Relaxed structures from a DFT study of Al on N's site in a stack of monoclinic HfO2(010) between TiN(001) electrodes

They can include metastable forms and reference structures, such as a clean host or a free molecule. Learned potentials proposed many of the starting structures, and made any amorphous part.

A periodic cell (AlHf56N59O112Ti60, net moment 0.8 μB), relaxed in r2SCAN:
288
Lattice="10.59 0 0 3.6134 10.0883 0 0.1023 0.1834 29.9502" pbc="T T T"
Ti 3.255 1.4 0.042
N 10.025 4.487 0.021
Ti 7.992 4.907 0.047
N 5.921 5.312 0.046
Ti 3.85 5.817 0.017
N 12.381 6.168 0.041
Ti 10.357 6.589 0.011
Ti 6.244 7.419 0.045
Ti 8.61 9.099 0.015
N 6.542 9.49 0.034
N 9.373 0.257 0.079
Ti 7.336 0.676 0.07
N 5.268 1.101 0.101
Ti 9.661 2.373 0.089
Ti 5.67 3.196 0.07
Ti 12.031 4.122 0.081
N 10.669 8.677 0.087
Ti 4.438 9.847 0.089
Ti 12.657 8.262 0.186
N 3.222 1.525 2.109
Ti 1.162 1.944 2.11
N 9.699 2.384 2.141
Ti 7.648 2.808 2.145
N 5.593 3.216 2.135
Ti 3.539 3.646 2.083
N 1.479 4.05 2.131
Ti 10.021 4.491 2.137
N 7.96 4.901 2.127
Ti 5.907 5.323 2.125
N 3.851 5.735 2.119
N 10.326 6.581 2.142
Ti 8.272 6.997 2.135
N 6.225 7.408 2.126
Ti 4.178 7.816 2.121
N 8.578 9.095 2.145
Ti 6.54 9.502 2.141
N 4.468 9.928 2.141
Ti 9.382 0.296 2.165
N 7.331 0.696 2.163
Ti 5.273 1.1 2.184
Ti 12.375 6.139 2.16
N 12.692 8.258 2.155
Ti 10.612 8.678 2.194
N 1.155 1.958 4.219
Ti 9.69 2.383 4.25
N 3.526 3.638 4.236
Ti 1.474 4.062 4.235
N 4.154 7.835 4.244
Ti 4.462 9.933 4.243
N 9.382 0.277 4.27
Ti 7.332 0.699 4.292
N 5.271 1.117 4.274
Ti 3.205 1.541 4.251
N 7.637 2.805 4.261
Ti 5.577 3.235 4.258
N 10.006 4.486 4.262
Ti 7.953 4.902 4.266
N 5.896 5.322 4.255
Ti 3.845 5.734 4.259
N 12.377 6.161 4.27
Ti 10.319 6.579 4.29
N 8.266 6.997 4.265
Ti 6.206 7.417 4.265
Ti 12.69 8.264 4.273
N 10.631 8.684 4.291
Ti 8.575 9.087 4.293
N 6.516 9.515 4.262
Ti 5.26 1.128 6.313
N 3.201 1.542 6.348
Ti 1.157 1.968 6.306
N 9.679 2.384 6.349
N 1.465 4.062 6.347
N 4.453 9.947 6.342
Ti 9.363 0.285 6.383
N 7.313 0.708 6.413
Ti 7.609 2.803 6.375
N 5.566 3.222 6.391
Ti 3.514 3.635 6.37
Ti 9.996 4.485 6.396
N 7.94 4.908 6.379
Ti 5.885 5.306 6.384
N 3.839 5.738 6.365
Ti 12.376 6.173 6.389
N 10.316 6.586 6.387
Ti 8.27 7.014 6.393
N 6.204 7.415 6.371
Ti 4.148 7.834 6.36
N 12.686 8.274 6.366
Ti 10.624 8.69 6.408
N 8.569 9.108 6.39
Ti 6.518 9.532 6.395
Ti 3.085 1.594 8.378
N 1.146 1.98 8.405
Ti 9.687 2.357 8.412
Ti 1.474 4.025 8.398
Ti 7.906 4.892 8.44
Ti 3.853 5.7 8.427
Ti 10.331 6.605 8.431
Ti 6.16 7.39 8.441
Ti 12.732 8.318 8.417
Ti 8.562 9.024 8.421
Ti 4.414 9.982 8.397
Ti 7.39 0.756 8.476
N 7.577 2.799 8.477
Ti 5.566 3.329 8.476
N 3.49 3.602 8.534
N 4.147 7.841 8.46
N 6.52 9.548 8.54
N 9.365 0.299 8.615
N 9.985 4.481 8.565
N 5.878 5.32 8.647
N 12.394 6.192 8.576
N 8.292 7.012 8.58
N 10.619 8.719 8.605
O 3.437 1.428 10.471
O 9.727 2.317 10.484
O 6.398 7.457 10.538
O 4.467 10.116 10.521
O 7.077 0.796 10.632
O 5.328 3.156 10.633
O 11.993 4.263 10.563
O 7.951 5.078 10.63
O 3.795 5.394 10.583
O 12.655 8.381 10.581
O 8.493 9.408 10.6
O 10.46 6.471 10.685
Hf 6.335 9.529 10.713
Hf 9.876 4.25 10.762
Hf 12.592 6.336 10.829
Al 5.325 1.304 10.869
Hf 10.589 8.829 10.894
Hf 8.412 7.152 11.027
Hf 9.606 0.36 11.115
Hf 3.106 3.305 11.195
Hf 5.827 5.221 11.224
O 5.241 6.567 12.548
O 1.812 2.575 12.6
O 4.883 1.335 12.67
O 4.102 4.035 12.84
O 9.768 4.158 12.8
O 12.618 6.1 12.825
O 3.457 9.08 12.833
O 6.358 9.313 12.785
O 9.401 1.377 12.887
O 6.782 4.215 12.865
O 11.292 9.158 12.852
O 8.363 6.681 13.014
Hf 4.882 8.026 13.746
Hf 10.843 2.677 13.786
Hf 9.995 7.809 13.831
Hf 5.526 2.954 13.874
Hf 8.301 4.959 14.148
Hf 3.868 0.166 14.227
Hf 12.761 9.914 14.245
Hf 2.981 5.165 14.284
O 10.059 6.075 14.837
O 10.827 1.026 14.956
O 4.582 6.236 14.982
O 5.496 1.229 15.058
O 8.687 8.796 15.075
O 1.582 3.782 15.153
O 6.89 3.705 15.327
O 6.09 8.829 15.306
O 9.53 3.644 15.362
O 4.277 3.716 15.386
O 3.418 8.677 15.434
O 11.316 8.7 15.362
O 2.863 1.222 15.564
O 7.379 6.172 15.64
O 8.211 1.114 15.658
O 12.648 6.167 15.791
Hf 6.535 0.102 16.371
Hf 10.935 5.091 16.368
Hf 5.653 5.153 16.375
Hf 4.798 10.128 16.42
Hf 8.243 2.83 16.823
Hf 2.943 2.866 16.827
Hf 7.388 7.865 16.792
Hf 12.674 7.88 16.877
O 1.232 1.801 17.485
O 10.913 6.822 17.507
O 5.682 6.871 17.491
O 6.554 1.768 17.559
O 8.813 9.247 17.748
O 1.728 4.233 17.912
O 7.01 4.246 17.938
O 9.657 4.235 17.869
O 4.37 4.259 17.876
O 3.523 9.297 17.907
O 6.188 9.293 17.929
O 11.456 9.282 17.983
O 3.875 1.794 18.261
O 9.162 1.784 18.309
O 8.284 6.836 18.312
O 3.001 6.846 18.36
Hf 5.602 2.872 18.98
Hf 10.878 2.86 18.973
Hf 4.739 7.903 19.002
Hf 10.015 7.893 18.971
Hf 3.006 5.107 19.431
Hf 8.287 5.087 19.422
Hf 7.442 10.164 19.404
Hf 12.727 10.164 19.437
O 5.559 1.134 20.097
O 10.856 1.134 20.071
O 4.739 6.158 20.077
O 10.015 6.17 20.094
O 1.574 3.735 20.433
O 5.998 8.793 20.438
O 6.873 3.711 20.463
O 9.511 3.704 20.537
O 3.358 8.777 20.544
O 8.646 8.784 20.511
O 11.285 8.77 20.487
O 4.228 3.725 20.559
O 2.919 1.131 20.877
O 8.205 1.126 20.949
O 7.348 6.167 20.878
O 12.691 6.172 20.933
Hf 5.65 5.113 21.584
Hf 10.936 5.117 21.558
Hf 4.77 10.218 21.57
Hf 10.076 10.188 21.594
Hf 2.932 2.829 22.025
Hf 7.348 7.89 21.969
Hf 12.659 7.918 22.008
Hf 8.26 2.837 22.09
O 1.19 1.846 22.671
O 10.96 6.812 22.731
O 5.608 6.863 22.681
O 6.496 1.775 22.814
O 9.635 4.327 23.011
O 3.476 9.383 23.035
O 1.777 4.235 23.085
O 6.971 4.225 23.094
O 4.347 4.264 23.097
O 6.159 9.315 23.052
O 8.762 9.322 23.069
O 11.437 9.285 23.112
O 8.278 6.845 23.419
O 9.297 1.814 23.54
O 3.769 1.811 23.586
O 2.979 6.948 23.574
Hf 4.733 8.089 24.14
Hf 10.902 3.034 24.2
Hf 9.968 7.887 24.154
Hf 5.489 2.883 24.256
Hf 3.018 5.196 24.535
Hf 8.182 5.141 24.587
Hf 7.367 10.054 24.61
Hf 12.631 10.097 24.645
O 5.215 1.236 25.521
O 11.872 4.801 25.452
O 4.737 6.547 25.515
O 0.913 1.847 25.65
O 9.378 3.774 25.616
O 6.798 3.907 25.603
O 9.626 6.343 25.578
O 8.576 8.707 25.585
O 11.162 8.872 25.565
O 5.875 9.062 25.599
O 4.142 3.952 25.723
O 3.313 8.858 25.674
O 7.996 1.333 25.782
Hf 10.011 10.139 26.626
Hf 6.017 5.435 26.901
Hf 10.517 4.873 27.03
Hf 7.897 2.866 27.221
Hf 8.477 7.272 27.229
Hf 4.559 8.139 27.209
Hf 1.138 1.836 27.641
O 8.106 5.07 27.731
O 3.16 1.836 27.826
Hf 3.696 3.766 27.783
O 6.418 7.363 27.751
O 9.854 2.816 27.894
O 5.813 3.535 27.902
O 1.616 4.053 27.892
O 4.102 5.947 27.851
O 10.356 6.654 27.94
O 4.477 9.992 27.943
O 8.885 9.164 27.986
O 7.289 1.099 28.07
N 4.245 8.012 29.788
N 1.253 2.083 29.91
N 7.768 2.993 29.921
N 3.653 3.811 29.904
N 8.381 7.176 29.894

A periodic cell (Hf56N60O112Ti60), relaxed in r2SCAN:
288
Lattice="10.59 0 0 3.6134 10.0883 0 0.1023 0.1834 29.9502" pbc="T T T"
Ti 3.275 1.389 0.038
N 10.044 4.48 0.018
Ti 8.007 4.899 0.04
N 5.94 5.307 0.039
Ti 3.875 5.811 0.009
N 12.4 6.16 0.041
Ti 10.375 6.58 0.003
Ti 6.263 7.408 0.04
Ti 8.631 9.099 0.016
N 6.559 9.481 0.034
N 9.394 0.247 0.081
Ti 7.357 0.666 0.065
N 5.288 1.091 0.081
Ti 9.682 2.366 0.087
Ti 5.686 3.182 0.07
Ti 12.05 4.117 0.079
N 10.691 8.668 0.084
Ti 4.457 9.839 0.084
Ti 12.678 8.254 0.183
N 3.245 1.513 2.101
Ti 1.19 1.933 2.111
N 9.724 2.374 2.136
Ti 7.674 2.797 2.146
N 5.617 3.204 2.125
Ti 3.561 3.635 2.086
N 1.503 4.039 2.127
Ti 10.045 4.483 2.132
N 7.985 4.891 2.12
Ti 5.93 5.31 2.127
N 3.875 5.723 2.114
N 10.351 6.57 2.139
Ti 8.296 6.988 2.138
N 6.249 7.396 2.117
Ti 4.203 7.806 2.113
N 8.602 9.084 2.138
Ti 6.562 9.491 2.143
N 4.49 9.918 2.133
Ti 9.407 0.284 2.171
N 7.356 0.685 2.155
Ti 5.295 1.09 2.169
Ti 12.4 6.128 2.16
N 12.715 8.247 2.152
Ti 10.636 8.664 2.187
Ti 3.241 1.528 4.233
N 1.188 1.942 4.216
Ti 9.721 2.371 4.241
Ti 5.61 3.217 4.22
N 3.558 3.622 4.23
Ti 1.5 4.051 4.234
N 5.927 5.302 4.249
N 4.183 7.821 4.234
N 6.546 9.504 4.248
Ti 4.488 9.919 4.233
N 9.407 0.266 4.257
Ti 7.357 0.692 4.277
N 5.299 1.106 4.258
N 7.666 2.791 4.258
N 10.035 4.471 4.263
Ti 7.983 4.888 4.261
Ti 3.875 5.719 4.259
N 12.405 6.147 4.266
Ti 10.346 6.566 4.291
N 8.294 6.988 4.257
Ti 6.237 7.398 4.255
Ti 12.713 8.249 4.268
N 10.658 8.676 4.283
Ti 8.606 9.08 4.271
Ti 9.411 0.273 6.35
Ti 5.3 1.132 6.341
N 3.241 1.524 6.343
Ti 1.194 1.958 6.308
Ti 4.185 7.815 6.349
N 4.489 9.928 6.336
N 7.355 0.697 6.404
N 9.715 2.369 6.352
Ti 7.645 2.797 6.366
N 5.603 3.21 6.401
Ti 3.557 3.612 6.354
N 1.502 4.048 6.358
Ti 10.03 4.464 6.407
N 7.972 4.888 6.386
Ti 5.919 5.288 6.372
N 3.869 5.719 6.365
Ti 12.404 6.145 6.385
N 10.348 6.572 6.386
Ti 8.297 6.984 6.38
N 6.237 7.396 6.362
N 12.715 8.254 6.365
Ti 10.647 8.685 6.397
N 8.602 9.099 6.373
Ti 6.548 9.505 6.36
Ti 3.217 1.549 8.413
N 1.188 1.951 8.374
Ti 9.757 2.301 8.416
Ti 1.52 4 8.417
Ti 3.896 5.714 8.431
Ti 10.339 6.594 8.422
Ti 6.219 7.377 8.43
N 4.183 7.821 8.423
Ti 12.764 8.303 8.412
Ti 8.603 9.157 8.415
Ti 4.466 9.945 8.392
N 9.425 0.269 8.503
Ti 7.352 0.785 8.505
N 5.297 1.12 8.46
N 7.642 2.802 8.479
N 3.522 3.606 8.478
Ti 7.912 4.851 8.454
N 8.32 6.994 8.512
N 6.531 9.502 8.519
Ti 5.564 3.168 8.632
N 10.02 4.455 8.575
N 5.914 5.293 8.582
N 12.412 6.176 8.56
N 10.639 8.695 8.588
O 3.113 1.407 10.464
O 9.883 2.284 10.485
O 3.845 5.607 10.53
O 6.432 7.391 10.492
O 8.524 9.07 10.516
O 4.462 9.926 10.452
O 7.645 0.644 10.577
O 5.248 3.339 10.605
O 12.075 4.228 10.585
O 7.991 5.061 10.617
O 10.402 6.523 10.636
O 12.598 8.336 10.57
Hf 9.948 4.212 10.779
Hf 6.382 9.534 10.752
Hf 12.611 6.294 10.86
Hf 10.593 8.912 10.921
Hf 8.377 7.065 11.12
Hf 9.636 0.344 11.183
Hf 5.785 5.231 11.276
Hf 3.265 3.146 11.371
O 5.429 6.656 12.604
O 9.719 4.197 12.802
O 4.256 4.329 12.802
O 12.567 6.192 12.848
O 6.356 9.323 12.794
O 9.462 1.417 12.924
O 4.148 1.74 12.888
O 6.826 4.177 12.867
O 3.446 9.091 12.857
O 11.302 9.197 12.871
O 1.871 3.192 12.958
O 8.328 6.703 13.069
Hf 4.849 8.001 13.801
Hf 10.768 2.772 13.903
Hf 5.473 2.995 13.862
Hf 9.987 7.835 13.875
Hf 3.804 0.244 14.241
Hf 2.816 5.021 14.221
Hf 8.229 4.968 14.174
Hf 12.766 9.94 14.274
O 5.631 1.141 14.822
O 10.013 6.086 14.87
O 4.469 6.19 14.948
O 10.872 1.04 14.96
O 8.658 8.8 15.117
O 6.037 8.837 15.327
O 4.189 3.668 15.366
O 6.816 3.733 15.364
O 9.456 3.655 15.371
O 1.476 3.755 15.374
O 11.304 8.711 15.37
O 3.383 8.701 15.473
O 7.302 6.19 15.642
O 8.225 1.115 15.713
O 2.898 1.195 15.715
O 12.601 6.15 15.783
Hf 5.551 5.189 16.348
Hf 10.874 5.132 16.429
Hf 10.119 10.184 16.352
Hf 4.774 10.14 16.466
Hf 8.169 2.841 16.847
Hf 7.353 7.887 16.786
Hf 2.876 2.898 16.878
Hf 12.652 7.863 16.879
O 1.172 1.811 17.538
O 6.446 1.792 17.497
O 5.622 6.891 17.482
O 10.886 6.85 17.538
O 8.782 9.272 17.763
O 9.593 4.243 17.889
O 4.309 4.276 17.872
O 3.492 9.305 17.943
O 1.659 4.263 18.001
O 6.95 4.254 17.974
O 6.16 9.295 17.959
O 11.423 9.296 17.986
O 3.812 1.83 18.338
O 8.245 6.852 18.317
O 9.08 1.811 18.36
O 2.968 6.852 18.383
Hf 5.556 2.888 18.986
Hf 10.824 2.875 19.011
Hf 4.712 7.906 19.018
Hf 9.976 7.92 18.986
Hf 8.241 5.102 19.429
Hf 7.415 10.177 19.415
Hf 12.692 10.165 19.444
Hf 2.965 5.116 19.459
O 5.555 1.138 20.092
O 10.818 1.143 20.097
O 4.715 6.163 20.093
O 9.981 6.184 20.105
O 1.535 3.733 20.486
O 6.837 3.716 20.486
O 5.969 8.798 20.461
O 8.62 8.796 20.533
O 11.258 8.778 20.5
O 4.196 3.733 20.572
O 9.469 3.725 20.56
O 3.33 8.781 20.568
O 2.902 1.127 20.914
O 7.318 6.178 20.896
O 8.182 1.125 20.978
O 12.659 6.18 20.958
Hf 1.13 0.135 21.58
Hf 5.624 5.119 21.595
Hf 10.899 5.134 21.57
Hf 10.05 10.201 21.603
Hf 2.904 2.835 22.039
Hf 7.321 7.901 21.982
Hf 12.634 7.929 22.021
Hf 8.231 2.843 22.098
O 1.168 1.847 22.693
O 5.584 6.87 22.699
O 6.466 1.784 22.825
O 10.935 6.822 22.75
O 9.613 4.336 23.035
O 1.754 4.242 23.109
O 6.949 4.233 23.11
O 4.326 4.27 23.109
O 6.135 9.322 23.074
O 8.739 9.334 23.087
O 11.413 9.293 23.127
O 3.453 9.391 23.055
O 8.255 6.856 23.437
O 3.745 1.823 23.612
O 9.277 1.822 23.551
O 2.959 6.957 23.593
Hf 4.716 8.094 24.149
Hf 10.885 3.033 24.204
Hf 9.948 7.899 24.165
Hf 5.472 2.891 24.266
Hf 3 5.202 24.54
Hf 8.175 5.143 24.59
Hf 7.351 10.064 24.622
Hf 12.616 10.1 24.649
O 5.203 1.244 25.535
O 11.865 4.809 25.473
O 4.74 6.558 25.531
O 9.369 3.775 25.634
O 6.793 3.917 25.613
O 9.617 6.345 25.588
O 8.562 8.714 25.602
O 11.149 8.877 25.577
O 5.862 9.062 25.618
O 0.912 1.849 25.654
O 4.136 3.964 25.732
O 3.299 8.863 25.691
O 7.977 1.343 25.777
Hf 10.004 10.147 26.632
Hf 6.021 5.436 26.914
Hf 10.52 4.871 27.038
Hf 7.904 2.866 27.217
Hf 8.483 7.271 27.234
Hf 4.568 8.145 27.2
Hf 1.148 1.834 27.637
O 8.115 5.069 27.745
O 3.172 1.829 27.826
Hf 3.705 3.758 27.779
O 6.428 7.364 27.763
O 9.864 2.807 27.901
O 5.822 3.524 27.906
O 1.627 4.045 27.899
O 4.11 5.939 27.862
O 10.369 6.654 27.944
O 4.486 9.993 27.95
O 8.894 9.16 27.996
O 7.316 1.09 28.072
N 4.264 8.004 29.792
N 1.268 2.075 29.911
N 7.788 2.986 29.922
N 3.671 3.804 29.904
N 8.401 7.165 29.895
